Relaxed point defects in Mg2CuAlS4 (Pmn21)

Each is one defect in a periodic cell, named by the atoms that it adds and removes. Nearby atoms may have rearranged, and its site needn't be the most stable one. Unless it was free, the lattice is the bulk crystal's, which may come from another functional.

Mg in place of one S atom (Al8Cu8Mg17S31, charge +1, atomic moments summing to 0.4 μB), loosely relaxed in r2SCAN:
64
Lattice="7.7384 6.6992 -6.3291 7.7384 -6.6992 -6.3291 -7.7384 6.6992 -6.3291" pbc="T T T"
S 7.766 5.812 -16.661
Mg 9.653 4.54 -15.836
Mg 5.839 4.626 -15.773
Cu 3.833 7.69 -15.767
S 9.705 4.508 -13.379
S 3.835 7.541 -13.442
S 1.984 11.164 -13.362
S 5.738 4.471 -13.308
S 1.955 4.329 -13.228
Mg 5.76 2.1 -12.658
Cu 7.718 5.627 -12.666
Mg 1.927 8.818 -12.662
Mg 9.639 2.209 -12.597
Al 3.807 5.449 -12.602
Cu 0.038 5.531 -12.6
Cu 0.038 12.301 -12.625
Mg 1.989 1.953 -12.295
S 3.876 -1.059 -10.427
S 11.55 -1.141 -10.381
S 7.794 -1.031 -10.345
S 3.744 5.454 -10.299
S 7.743 5.713 -10.337
S 0.046 5.758 -10.271
S -2.031 8.964 -10.254
S -2.039 2.115 -10.242
S 5.965 2.133 -10.226
S 9.665 2.138 -10.168
S 1.835 8.809 -10.173
Cu 3.909 1.162 -9.66
Al 0.04 1.327 -9.628
Mg 2.326 3.263 -9.579
Al -0.214 7.904 -9.624
Mg 5.821 -2.19 -9.509
Al 7.803 1.06 -9.486
Mg -1.902 4.454 -9.533
Mg 5.849 4.47 -9.492
Mg 9.688 4.507 -9.491
Cu 3.996 7.701 -9.545
Mg 9.651 -2.287 -9.36
Mg 1.909 6.325 -8.7
S 3.831 0.937 -7.282
S -0.022 1.031 -7.325
S 0.034 7.688 -7.328
S 7.745 -5.65 -7.197
S 7.73 0.971 -7.228
S 2.026 4.396 -7.163
S 3.76 7.536 -7.186
S -3.889 7.59 -7.19
S 5.766 -2.203 -7.052
S -1.968 4.454 -7.06
S 5.802 4.496 -7.039
Mg 5.761 -4.555 -6.353
Al 3.872 -1.152 -6.375
Mg -1.95 2.095 -6.357
Mg 5.763 2.133 -6.403
Al -3.852 5.501 -6.359
Mg 1.891 2.022 -6.286
Al 3.906 5.43 -6.281
Cu -0.016 5.538 -6.33
S 3.894 -1.078 -4.118
S -1.881 2.133 -3.877
S 1.868 2.127 -3.872
Cu 3.819 1.033 -3.168
Al 0.009 1.086 -3.123

Mg in place of one S atom (Al8Cu8Mg17S31, charge +3, atomic moments summing to 0.5 μB), loosely relaxed in r2SCAN:
64
Lattice="7.7384 6.6992 -6.3291 7.7384 -6.6992 -6.3291 -7.7384 6.6992 -6.3291" pbc="T T T"
S 7.917 5.817 -16.604
Mg 9.672 4.145 -16.024
Mg 5.878 4.494 -15.865
Al 6.401 7.274 -15.408
S 7.761 1.109 -13.699
S 11.59 0.997 -13.56
Mg 2.014 2.285 -13.644
S 3.975 7.7 -13.554
S 3.965 0.967 -13.495
S 9.727 4.62 -13.52
S 5.834 4.526 -13.41
S 1.987 4.66 -13.411
S 1.996 11.224 -13.335
Mg 1.967 8.833 -12.797
Mg 5.858 2.21 -12.674
Mg 9.67 2.215 -12.707
Al 3.944 5.58 -12.747
Cu 7.72 5.718 -12.684
Cu 0.063 12.303 -12.591
S 3.966 5.569 -10.499
S 3.76 -1.025 -10.356
S 11.679 -1.006 -10.426
S 7.707 -0.898 -10.41
S -0.072 5.7 -10.377
S 7.777 5.78 -10.382
S 9.642 2.229 -10.261
S -1.951 2.317 -10.321
S 1.872 8.597 -10.35
S -1.971 8.901 -10.319
S 5.913 2.244 -10.228
Al 7.783 1.17 -9.551
Cu 11.607 1.173 -9.564
Al -0.149 7.808 -9.628
Mg 5.827 -2.128 -9.506
Mg 9.663 -1.966 -9.526
Mg 5.884 4.577 -9.466
Mg 9.665 4.554 -9.47
Cu 3.918 7.668 -9.529
Cu -3.864 7.79 -9.487
Mg -1.969 4.551 -9.413
Cu 4.456 0.844 -9.318
Mg 1.988 5.531 -9.21
Mg 1.807 0.071 -8.598
S 7.718 1.076 -7.308
S 0.055 1.194 -7.268
S 7.737 -5.669 -7.227
S 3.754 0.997 -7.174
S 5.776 -2.11 -7.072
S -1.97 4.575 -6.966
S 2.019 4.594 -7.007
S 5.815 4.602 -7.027
Mg 5.806 -4.472 -6.412
Mg 5.814 2.257 -6.436
Cu 0.016 5.712 -6.387
Al 3.905 -1.154 -6.31
Cu 7.726 -1.032 -6.348
Al -3.879 5.598 -6.334
Al 3.92 5.631 -6.329
Mg -1.942 2.261 -6.232
Mg 1.932 2.35 -6.142
S 3.847 -1.02 -4.085
S -1.929 2.207 -3.826
S 1.864 2.266 -3.699
Al -0.069 1.121 -3.143

Mg in place of one S atom (Al8Cu8Mg17S31, charge -1, atomic moments summing to 0.4 μB), loosely relaxed in r2SCAN:
64
Lattice="7.7384 6.6992 -6.3291 7.7384 -6.6992 -6.3291 -7.7384 6.6992 -6.3291" pbc="T T T"
S 7.723 5.76 -16.668
Mg 5.846 4.41 -15.907
Mg 9.635 4.518 -15.86
Cu 3.938 7.745 -15.829
S 3.921 0.979 -13.514
S 3.902 7.659 -13.514
S 5.763 4.53 -13.419
S 9.626 4.541 -13.389
S 2.011 4.53 -13.29
S 2.016 11.304 -13.346
Mg 1.937 8.903 -12.763
Al 3.91 5.588 -12.654
Mg 1.965 2.143 -12.643
Mg 9.724 2.248 -12.553
Cu 7.686 5.645 -12.642
S 7.705 0.997 -12.482
Mg 5.705 2.28 -12.487
Cu 0.392 6.048 -12.297
Mg -1.446 4.646 -10.678
S 11.605 -1.105 -10.406
S 3.867 -1.019 -10.351
S 3.777 5.612 -10.408
S -1.904 2.177 -10.268
S 7.759 5.696 -10.318
Al 0.172 7.389 -10.269
S -1.778 8.785 -10.327
S 1.956 8.937 -10.324
S 1.854 2.233 -10.214
S 9.77 2.238 -10.117
S 5.704 2.261 -10.062
Mg 1.462 4.745 -10.13
S 7.732 -1.131 -9.902
Al 7.735 1.174 -9.871
Cu 3.829 7.779 -9.577
Cu 3.759 1.123 -9.455
Al -0.027 1.176 -9.538
Mg 9.774 4.563 -9.453
Cu -3.747 7.774 -9.538
Mg 5.709 -2.281 -9.404
Mg 9.751 -2.283 -9.406
Mg 5.753 4.589 -9.435
Mg -0.214 6.103 -7.979
S 7.759 1.165 -7.481
S 7.748 -5.622 -7.268
S -0.02 1.068 -7.268
S 3.822 0.956 -7.152
S 3.758 7.623 -7.231
S 1.861 4.538 -7.079
S 5.702 4.572 -7.004
S 5.607 -2.279 -6.948
S -1.933 4.549 -6.943
Mg 5.714 -4.679 -6.363
Mg 1.908 2.204 -6.357
Mg 5.827 2.16 -6.439
Al 3.757 -1.129 -6.321
Mg -1.94 2.195 -6.341
Al -3.822 5.599 -6.279
Al 3.764 5.551 -6.337
Cu 7.727 5.643 -6.321
Cu 0.047 5.002 -5.704
S 4.006 -1.082 -4.084
S -1.88 2.11 -3.878
S 1.946 2.106 -3.885
Al 0.031 1.104 -3.193

Mg in place of one S atom (Al8Cu8Mg17S31, charge -3, atomic moments summing to 0.3 μB), relaxed in r2SCAN:
64
Lattice="7.7384 6.6992 -6.3291 7.7384 -6.6992 -6.3291 -7.7384 6.6992 -6.3291" pbc="T T T"
S 7.698 5.814 -16.664
Mg 5.977 4.421 -15.951
Mg 9.524 4.614 -15.889
Cu 3.906 7.745 -15.801
S 3.888 0.942 -13.534
S 3.888 7.666 -13.491
S 5.777 4.505 -13.433
S 9.536 4.536 -13.389
S 2.024 11.196 -13.357
S 2.03 4.528 -13.311
Mg 9.679 2.188 -12.664
Al 3.938 5.577 -12.676
Cu 7.645 5.738 -12.715
S 7.695 0.863 -12.604
Mg 1.938 2.119 -12.648
Mg 5.734 2.208 -12.583
Mg 1.897 8.798 -12.598
Cu 0.011 12.189 -12.554
Cu 0.44 6.169 -12.336
Mg -1.485 4.676 -10.826
S 3.835 -1.011 -10.353
Mg 1.507 4.755 -10.416
S 3.855 5.626 -10.432
S 11.653 -1.126 -10.329
S -2.031 2.242 -10.294
S 2 2.291 -10.271
S 7.762 5.689 -10.349
S -1.726 8.743 -10.278
S 5.73 2.247 -10.151
S 9.755 2.194 -10.215
Al 0.25 7.316 -10.206
S 1.983 8.98 -10.169
Al 7.733 1.158 -9.935
S 7.706 -1.134 -9.831
Mg 5.656 -2.299 -9.459
Mg 9.759 4.496 -9.466
Cu -3.701 7.743 -9.55
Cu 3.835 7.757 -9.544
Mg 9.754 -2.285 -9.438
Cu 3.815 1.131 -9.447
Mg 5.771 4.552 -9.439
Al -0.04 2.659 -9.229
Mg -0.096 5.627 -8.15
S 7.756 1.222 -7.53
S -0.017 1.232 -7.321
S 7.745 -5.708 -7.245
S 3.779 7.549 -7.201
S 3.825 0.929 -7.149
S 5.444 -2.387 -7.041
S 5.699 4.493 -7.009
S 1.914 4.491 -6.853
S -1.97 4.524 -6.841
Al 3.682 -1.172 -6.353
Mg 5.842 2.095 -6.373
Mg 5.725 -4.74 -6.329
Mg -1.94 2.167 -6.28
Mg 1.916 2.151 -6.268
Al 3.816 5.508 -6.251
Al -3.873 5.577 -6.271
Cu 0.003 5.149 -5.67
S 3.932 -1.087 -4.123
S -1.867 2.079 -3.837
S 1.954 2.078 -3.814
Al 0.036 1.069 -3.153

Mg in place of one S atom (Al8Cu8Mg17S31, charge -5, atomic moments summing to 0.3 μB), loosely relaxed in r2SCAN:
64
Lattice="7.7384 6.6992 -6.3291 7.7384 -6.6992 -6.3291 -7.7384 6.6992 -6.3291" pbc="T T T"
S 7.705 5.843 -16.7
Mg 5.953 4.528 -15.919
Mg 9.522 4.677 -15.833
Cu 3.896 7.846 -15.788
S 3.812 0.915 -13.513
S 3.873 7.709 -13.465
S 5.815 4.549 -13.422
S 9.446 4.612 -13.358
S 2.091 4.544 -13.34
S 2.032 11.083 -13.282
Mg 9.732 2.185 -12.958
S 7.726 0.864 -12.726
Mg 5.741 2.191 -12.748
Al 3.978 5.606 -12.687
Mg 1.912 2.162 -12.608
Cu 7.619 5.805 -12.579
Cu -0.017 12.082 -12.576
Cu 0.302 6.345 -12.361
Mg 1.81 8.609 -12.356
Mg -1.454 4.814 -10.992
Mg 1.53 4.832 -10.581
S 9.799 2.198 -10.428
S 3.93 5.62 -10.444
S 11.632 -1.065 -10.307
S 3.82 -0.966 -10.324
S 5.721 2.223 -10.304
S -2.022 2.329 -10.262
S 2.026 2.338 -10.243
S 7.753 5.642 -10.238
Al 0.153 7.319 -10.237
Al 7.765 1.184 -10.076
S -1.841 8.868 -10.069
S 7.692 -1.128 -9.881
S 2.025 9.024 -9.87
Mg 5.636 -2.298 -9.494
Mg 9.748 -2.271 -9.451
Cu -3.784 7.74 -9.536
Cu 3.885 7.734 -9.528
Cu 3.842 1.187 -9.407
Mg 5.762 4.447 -9.376
Mg 9.763 4.391 -9.413
Al -0.023 2.799 -9.201
Mg -0.123 5.502 -8.276
S 7.841 1.355 -7.745
S 0.005 1.218 -7.302
S 7.756 -5.729 -7.222
S 3.891 7.442 -7.192
S 5.24 -2.52 -7.123
S 3.903 0.92 -7.11
S 5.71 4.301 -6.941
S 1.947 4.468 -6.839
S -1.993 4.552 -6.798
Mg 5.754 -4.765 -6.259
Al 3.622 -1.178 -6.338
Mg 1.95 2.131 -6.282
Mg -1.914 2.184 -6.309
Mg 6.058 1.758 -6.16
Al 3.875 5.421 -6.223
Al -3.918 5.56 -6.233
Cu 0.042 5.211 -5.739
S 3.861 -1.093 -4.114
S -1.843 2.076 -3.858
S 1.914 2.085 -3.819
Al 0.026 1.05 -3.131

Mg in place of one Cu atom (Al8Cu7Mg17S32, charge +1), loosely relaxed in r2SCAN:
64
Lattice="7.7384 6.6992 -6.3291 7.7384 -6.6992 -6.3291 -7.7384 6.6992 -6.3291" pbc="T T T"
S 7.741 5.738 -16.675
Mg 5.825 4.525 -15.819
Mg 9.657 4.525 -15.82
Cu 3.872 7.785 -15.817
S 7.742 1.05 -13.55
S 3.896 0.959 -13.51
S 11.586 0.96 -13.51
S 3.859 7.66 -13.499
S 2.048 4.478 -13.409
S 5.787 4.533 -13.366
S 9.696 4.534 -13.368
S 1.984 11.261 -13.374
Mg 5.802 2.189 -12.653
Mg 9.681 2.189 -12.652
Al 3.921 5.576 -12.661
Cu 0.002 12.34 -12.658
Mg 1.972 2.115 -12.642
Cu 7.741 5.629 -12.648
Mg 1.992 8.946 -12.634
S 3.854 -1.048 -10.409
S 11.628 -1.049 -10.411
S 3.86 5.632 -10.414
S 7.741 -0.966 -10.269
S 0.003 5.723 -10.277
S 7.741 5.731 -10.337
S -1.888 2.168 -10.201
S 1.893 2.169 -10.201
S 5.842 2.173 -10.201
S 9.638 2.172 -10.2
S -1.889 8.866 -10.192
S 1.894 8.865 -10.191
Mg 5.781 -2.212 -9.566
Mg 9.702 -2.212 -9.566
Al 0.003 1.123 -9.499
Cu 3.87 1.087 -9.488
Al 7.74 1.158 -9.528
Mg 5.816 4.526 -9.497
Mg 9.665 4.526 -9.497
Cu -3.866 7.773 -9.494
Cu 3.87 7.772 -9.493
Al 0.002 7.859 -9.469
Mg -1.955 4.489 -9.445
Mg 1.962 4.489 -9.445
S 7.742 -5.616 -7.249
S 3.885 0.959 -7.171
S 0.003 1.059 -7.249
S 7.742 1.166 -7.239
S 5.696 -2.221 -7.08
S -1.964 4.524 -7.004
S 1.968 4.524 -7.004
S 5.761 4.561 -7.044
Mg 7.741 -1.09 -6.383
Mg 5.773 -4.584 -6.313
Al 3.823 -1.123 -6.33
Mg -1.937 2.165 -6.333
Mg 1.943 2.164 -6.334
Mg 5.752 2.246 -6.306
Al -3.859 5.576 -6.333
Cu 0.002 5.617 -6.272
Al 3.864 5.576 -6.335
S 3.884 -1.067 -4.083
S -1.895 2.143 -3.884
S 1.9 2.143 -3.884
Al 0.003 1.121 -3.178

Al in place of one S atom (Al9Cu8Mg16S31, charge +1), relaxed in r2SCAN:
64
Lattice="7.7384 6.6992 -6.3291 7.7384 -6.6992 -6.3291 -7.7384 6.6992 -6.3291" pbc="T T T"
S 7.775 5.565 -16.916
Mg 5.848 4.484 -15.976
Mg 9.675 4.496 -15.9
Al 6.809 7.106 -13.761
S 7.754 1.092 -13.604
S 3.889 1.049 -13.479
S 4.217 7.703 -13.529
S 2.044 4.588 -13.379
S 9.71 4.553 -13.402
S 5.923 4.716 -13.434
S 2.074 11.221 -13.405
Mg 5.854 2.209 -12.661
Al 3.921 5.597 -12.663
Mg 2.041 8.889 -12.725
Mg 1.947 2.231 -12.592
Mg 9.685 2.173 -12.647
Cu 0.052 5.68 -12.636
Cu 7.971 5.52 -12.323
S -2.013 2.211 -10.458
S 3.882 -1.056 -10.432
S 11.598 -1.07 -10.395
S 7.751 -0.948 -10.355
S 3.857 5.592 -10.427
S 0.021 5.714 -10.332
S 1.912 8.84 -10.27
S 1.75 2.096 -10.156
S 5.808 2.148 -10.216
S 9.616 2.17 -10.2
S -1.907 8.819 -10.213
S 7.711 5.707 -10.125
Al -0.233 0.961 -9.778
Cu 11.618 1.115 -9.562
Mg -1.931 4.482 -9.575
Mg 9.658 -2.19 -9.508
Cu 3.784 1.071 -9.492
Al 7.724 1.137 -9.508
Mg 1.896 4.448 -9.46
Mg 9.715 4.5 -9.488
Cu 3.783 7.707 -9.482
Cu -3.897 7.791 -9.461
Al 0.013 7.816 -9.539
Mg 5.824 -2.05 -9.417
Mg 5.75 4.458 -9.444
S 7.765 -5.64 -7.163
S 3.716 0.996 -7.165
S 7.772 1.105 -7.25
S 3.781 7.572 -7.184
S -1.943 4.58 -7.085
S 5.771 -2.065 -7.01
S 1.9 4.397 -7.004
S 5.69 4.478 -7.032
Mg 5.72 -4.489 -6.561
Cu 7.738 5.513 -6.536
Al -3.827 5.63 -6.36
Cu 0.032 5.647 -6.354
Al 3.859 -1.079 -6.329
Mg 1.621 1.987 -6.283
Mg 5.731 2.136 -6.34
Al 3.786 5.485 -6.322
Mg -1.886 2.479 -5.909
S 3.86 -1.027 -4.081
S 1.857 2.153 -3.845
S -1.941 2.223 -3.561
Al 0.008 1.149 -3.061

Al in place of one S atom (Al9Cu8Mg16S31, charge +3), relaxed in r2SCAN:
64
Lattice="7.7384 6.6992 -6.3291 7.7384 -6.6992 -6.3291 -7.7384 6.6992 -6.3291" pbc="T T T"
S 7.835 5.82 -16.631
Mg 9.682 4.463 -15.813
Mg 5.86 4.629 -15.789
Cu 3.899 7.75 -15.796
Mg 1.99 2.125 -13.613
S 3.855 7.536 -13.456
S 1.9 4.5 -13.363
S 9.709 4.46 -13.368
S 5.757 4.494 -13.33
S 1.975 11.169 -13.332
Mg 5.836 2.158 -12.655
Cu 7.757 5.579 -12.681
Mg 1.938 8.808 -12.685
Mg 9.691 2.17 -12.571
Al 3.815 5.438 -12.648
Cu -0.05 5.561 -12.566
Cu 0.076 12.265 -12.582
S 11.614 -1.085 -10.449
S 3.851 -1.022 -10.371
S 7.683 -0.977 -10.353
S 7.75 5.713 -10.373
S 3.653 5.26 -10.312
S 0.027 5.747 -10.258
S -1.861 2.154 -10.178
S 5.864 2.172 -10.204
S 1.848 8.767 -10.202
S -2.025 8.977 -10.244
S 9.646 2.127 -10.143
Cu 3.879 7.667 -9.55
Al -0.207 7.895 -9.648
Mg 5.773 -2.227 -9.474
Mg 9.642 -2.079 -9.487
Al 7.744 1.092 -9.455
Mg -1.925 4.518 -9.489
Mg 5.871 4.519 -9.477
Mg 9.671 4.5 -9.457
Cu -3.856 7.717 -9.487
Cu 3.996 1.103 -9.435
Al 0.051 1.195 -9.433
Al 2.542 3.176 -9.44
Mg 1.836 6.255 -8.623
S 2.246 4.229 -7.277
S 0.072 7.706 -7.336
S 7.657 -5.733 -7.232
S 3.834 0.913 -7.158
S 0.035 1.041 -7.196
S 7.72 0.975 -7.216
S 3.791 7.505 -7.217
S -3.753 7.574 -7.173
S 5.754 -2.232 -7.022
S -2.046 4.431 -7.036
S 5.92 4.48 -7.04
Mg 5.791 2.139 -6.371
Mg 5.764 -4.562 -6.309
Al 3.859 -1.21 -6.339
Mg -1.971 2.092 -6.342
Al 4.032 5.417 -6.34
Al -3.897 5.504 -6.302
Cu -0.516 5.844 -6.211
Mg 1.946 2.014 -6.12
S 3.86 -1.081 -4.091
S -1.981 2.102 -3.886
S 1.822 2.182 -3.684
Al -0.122 1.056 -3.147

Al in place of one S atom (Al9Cu8Mg16S31, charge -1), relaxed in r2SCAN:
64
Lattice="7.7384 6.6992 -6.3291 7.7384 -6.6992 -6.3291 -7.7384 6.6992 -6.3291" pbc="T T T"
S 7.739 5.648 -16.586
Mg 5.743 4.62 -15.667
Mg 9.734 4.62 -15.668
Cu 3.794 7.756 -15.705
S 3.877 0.962 -13.454
S 11.601 0.963 -13.454
S 7.74 1.238 -13.451
S 2.011 4.468 -13.474
S 3.816 7.673 -13.395
S 1.974 11.244 -13.323
S 5.728 4.602 -13.216
S 9.748 4.603 -13.218
Mg 1.938 2.179 -12.648
Mg 5.759 2.226 -12.565
Mg 9.719 2.226 -12.564
Al 3.773 5.57 -12.594
Cu 7.739 5.683 -12.566
Cu 0.001 12.295 -12.584
Mg 1.887 8.902 -12.538
Al 0 5.9 -10.525
S 3.899 -1.032 -10.364
S 11.578 -1.033 -10.364
S 7.739 -0.89 -10.337
S 3.648 5.586 -10.33
S 7.738 5.707 -10.251
S -1.927 1.981 -10.2
S 1.928 1.982 -10.199
S 5.826 2.224 -10.126
S 9.651 2.222 -10.125
S -1.968 9.046 -10.094
S 1.97 9.045 -10.093
Mg 5.865 -2.178 -9.587
Mg 9.613 -2.179 -9.587
Al 0.001 1.043 -9.487
Al 7.738 1.16 -9.464
Cu 3.945 1.058 -9.376
Mg 5.721 4.567 -9.445
Mg 9.754 4.567 -9.447
Cu -3.831 7.754 -9.445
Cu 3.832 7.754 -9.445
Al 0.001 8.064 -9.393
Mg -1.796 4.218 -9.348
Mg 1.796 4.219 -9.346
Cu -0.001 5.667 -8.05
S 7.739 -5.66 -7.195
S 0 1.091 -7.223
S 7.74 1.062 -7.223
S 5.725 -2.232 -7.147
S 3.923 0.972 -7.066
S 5.766 4.545 -6.992
S -2.005 4.498 -6.936
S 2.005 4.498 -6.934
Cu 7.737 -1.262 -6.42
Mg 5.801 -4.52 -6.319
Al 3.965 -1.13 -6.264
Mg -1.962 2.158 -6.264
Mg 1.963 2.157 -6.264
Al -3.875 5.571 -6.285
Al 3.876 5.571 -6.285
Mg 5.852 2.201 -6.209
S 4.091 -1.113 -3.999
S -1.897 2.111 -3.823
S 1.898 2.111 -3.824
Al 0.001 1.104 -3.121

Al in place of one S atom (Al9Cu8Mg16S31, charge -3), relaxed in r2SCAN:
64
Lattice="7.7384 6.6992 -6.3291 7.7384 -6.6992 -6.3291 -7.7384 6.6992 -6.3291" pbc="T T T"
S 7.588 5.663 -16.674
Mg 9.636 4.826 -15.778
Cu 3.818 7.761 -15.75
Mg 5.747 4.522 -15.71
S 1.952 4.618 -13.562
S 11.634 1.02 -13.46
S 7.657 1.164 -13.513
S 3.862 7.705 -13.449
S 5.669 4.479 -13.263
S 9.753 4.559 -13.322
S 1.981 11.214 -13.332
Mg 1.933 2.246 -12.765
Mg 9.671 2.207 -12.671
Cu 0.047 5.652 -12.658
Al 3.782 5.588 -12.647
Cu 7.695 5.576 -12.594
Mg 5.608 2.129 -12.526
Mg 1.986 8.913 -12.52
S 3.988 -1.207 -10.439
S 11.6 -1.051 -10.383
S 3.827 5.84 -10.41
S 7.738 -0.957 -10.295
S 7.669 5.617 -10.284
S -0.019 5.914 -10.345
S -2.008 2.104 -10.182
Al 2.206 2.175 -10.228
S 9.652 2.157 -10.214
S -1.969 8.917 -10.156
S 5.912 2.094 -10.115
S 1.834 9.046 -10.081
Mg 9.665 -2.312 -9.689
Al 0.072 1.197 -9.59
Al 7.805 1.129 -9.45
Mg -1.76 4.418 -9.51
Mg 5.619 4.452 -9.529
Mg 9.639 4.479 -9.451
Mg 1.873 4.617 -9.476
Cu 3.828 7.94 -9.457
Mg 5.881 -2.24 -9.423
Al -0.057 7.957 -9.442
Cu 3.91 0.869 -9.281
Mg 2.023 2.19 -7.573
S -3.876 7.579 -7.29
S -0.065 0.944 -7.23
S 7.8 1.133 -7.189
S -1.935 4.515 -7.057
S 5.701 4.544 -7.069
S 5.827 -2.229 -6.977
S 4.039 0.863 -6.979
S 1.938 4.665 -6.942
Al -3.839 5.549 -6.358
Mg 5.897 -4.575 -6.26
Mg -1.874 2.171 -6.324
Mg 5.843 2.239 -6.265
Al 3.845 5.611 -6.308
Cu 7.695 5.607 -6.31
Cu -0.045 5.703 -6.293
Al 3.936 -1.202 -6.226
S 3.917 -1.211 -3.987
S 1.863 2.068 -4.013
S -1.865 2.165 -3.877
Cu 3.788 1.008 -3.263
Al 0.027 1.071 -3.247
S 0.011 1.007 -1

Al in place of one S atom (Al9Cu8Mg16S31, charge +2, atomic moments summing to 0.5 μB), relaxed in r2SCAN:
64
Lattice="7.7384 6.6992 -6.3291 7.7384 -6.6992 -6.3291 -7.7384 6.6992 -6.3291" pbc="T T T"
S 7.841 5.915 -16.603
Mg 9.672 4.541 -15.81
Mg 5.887 4.701 -15.79
Cu 3.915 7.722 -15.788
Mg 1.982 2.119 -13.597
S 3.846 7.546 -13.455
S 1.899 4.496 -13.379
S 9.706 4.463 -13.356
S 5.732 4.492 -13.336
S 1.969 11.187 -13.321
Mg 5.848 2.158 -12.661
Cu 7.732 5.568 -12.663
Mg 1.942 8.826 -12.665
Mg 9.698 2.158 -12.587
Al 3.801 5.454 -12.632
Cu -0.057 5.562 -12.597
Cu 0.063 12.279 -12.535
S 11.608 -1.097 -10.461
S 3.876 -0.997 -10.368
S 7.715 -0.996 -10.347
S 3.638 5.304 -10.334
S 7.709 5.686 -10.349
S -0.016 5.795 -10.29
S 9.702 2.126 -10.154
S -1.91 2.165 -10.174
S 5.99 2.155 -10.237
S 1.839 8.827 -10.19
S -2.014 9.024 -10.231
Cu 3.855 7.652 -9.581
Al -0.2 7.93 -9.641
Mg 5.78 -2.216 -9.47
Mg 9.662 -2.123 -9.501
Al 7.816 1.088 -9.47
Mg -1.932 4.515 -9.498
Mg 5.801 4.471 -9.488
Mg 9.648 4.491 -9.452
Cu -3.835 7.732 -9.492
Cu 4.091 1.149 -9.417
Al 0.116 1.375 -9.444
Al 2.453 2.953 -9.441
Mg 1.827 6.172 -8.684
S 2.212 4.201 -7.278
S 0.079 7.693 -7.341
S 7.644 -5.729 -7.232
S 0.009 1.023 -7.183
S 7.742 0.985 -7.226
S 3.78 7.48 -7.229
S -3.75 7.579 -7.174
S 3.865 0.891 -7.129
S 5.748 -2.252 -7.017
S -2.046 4.434 -7.036
S 5.911 4.478 -7.044
Mg 5.804 2.139 -6.365
Al 3.998 5.382 -6.357
Mg 5.74 -4.586 -6.289
Al 3.863 -1.218 -6.318
Mg -1.969 2.088 -6.336
Al -3.892 5.512 -6.292
Cu -0.478 5.814 -6.21
Mg 1.934 1.981 -6.136
S 3.841 -1.08 -4.071
S -1.992 2.11 -3.878
S 1.815 2.147 -3.688
Al -0.142 1.038 -3.148

Al in place of one S atom (Al9Cu8Mg16S31, charge -2, atomic moments summing to 0.4 μB), relaxed in r2SCAN:
64
Lattice="7.7384 6.6992 -6.3291 7.7384 -6.6992 -6.3291 -7.7384 6.6992 -6.3291" pbc="T T T"
S 7.739 5.733 -16.579
Mg 5.77 4.63 -15.688
Mg 9.708 4.63 -15.689
Cu 3.806 7.775 -15.702
S 7.739 1.214 -13.466
S 2.067 4.464 -13.483
S 11.635 0.95 -13.443
S 3.842 0.95 -13.444
S 3.817 7.66 -13.394
S 1.938 11.197 -13.29
S 5.764 4.582 -13.247
S 9.714 4.582 -13.248
Mg 1.933 2.204 -12.606
Mg 5.76 2.2 -12.6
Mg 9.717 2.201 -12.6
Al 3.83 5.558 -12.586
Cu 7.739 5.674 -12.563
Cu 0.001 12.311 -12.575
Mg 1.874 8.832 -12.485
Al 0 5.8 -10.548
S 3.88 -1.016 -10.361
S 11.597 -1.016 -10.36
S 7.739 -0.929 -10.341
S 3.841 5.601 -10.333
S -1.943 2.057 -10.161
S 1.943 2.057 -10.159
S 7.738 5.719 -10.245
S 5.838 2.196 -10.149
S 9.639 2.195 -10.148
S -1.974 9.047 -10.064
S 1.975 9.046 -10.062
Mg 5.839 -2.178 -9.585
Mg 9.638 -2.178 -9.585
Al 0 1.137 -9.462
Al 7.738 1.123 -9.484
Cu 3.932 1.075 -9.374
Mg -1.886 4.382 -9.401
Mg 1.886 4.383 -9.399
Mg 5.797 4.517 -9.411
Mg 9.68 4.516 -9.412
Cu -3.838 7.766 -9.438
Cu 3.839 7.766 -9.437
Al 0 7.951 -9.441
Cu -0.002 5.696 -8.107
S 7.739 -5.64 -7.183
S 5.671 -2.235 -7.153
S 7.739 1.036 -7.245
S 0.001 1.096 -7.198
S 3.922 0.96 -7.066
S 5.803 4.497 -6.96
S -2.067 4.485 -6.944
S 2.068 4.485 -6.943
Cu 7.739 -1.289 -6.478
Mg 5.806 -4.495 -6.278
Al 3.909 -1.142 -6.256
Mg -1.974 2.172 -6.273
Mg 1.976 2.171 -6.273
Al 3.912 5.549 -6.279
Al -3.91 5.55 -6.28
Mg 5.865 2.132 -6.157
S 3.897 -1.098 -4.003
S -1.886 2.127 -3.828
S 1.887 2.126 -3.828
Al 0 1.118 -3.113
